Relaxed crystal structures

CuCrO4 (Cmcm), relaxed in PBEsol:
{"group": "Cmcm", "cell": {"a": 5.454, "b": 8.096, "c": 6.248}, "sites": [["Cu", "4a", 0, 0, 0], ["Cr", "4c", 0, 0.355, 0.25], ["O", "8f", 0, 0.2386, 0.0383], ["O", "8g", 0.2434, 0.9725, 0.25]]}

Cu3SiO4 (Cccm), relaxed in r2SCAN+U+rVV10:
{"group": "Cccm", "cell": {"a": 3.721, "b": 11.153, "c": 9.52}, "sites": [["Cu", "4c", 0, 0, 0], ["Cu", "8k", 0.25, 0.25, 0.1466], ["Si", "4b", 0, 0.5, 0.25], ["O", "16m", 0.2312, 0.4148, 0.1438]]}

CuMn2O5 (C2/c), relaxed in r2SCAN+U+rVV10:
{"group": "C2/c", "cell": {"a": 9.333, "b": 5.132, "c": 6.978, "beta": 112}, "sites": [["Cu", "4a", 0, 0, 0], ["Mn", "8f", 0.1256, 0.5007, 0.2102], ["O", "4e", 0, 0.2242, 0.25], ["O", "8f", 0.0891, 0.6363, 0.4415], ["O", "8f", 0.1917, 0.1659, 0.663]]}
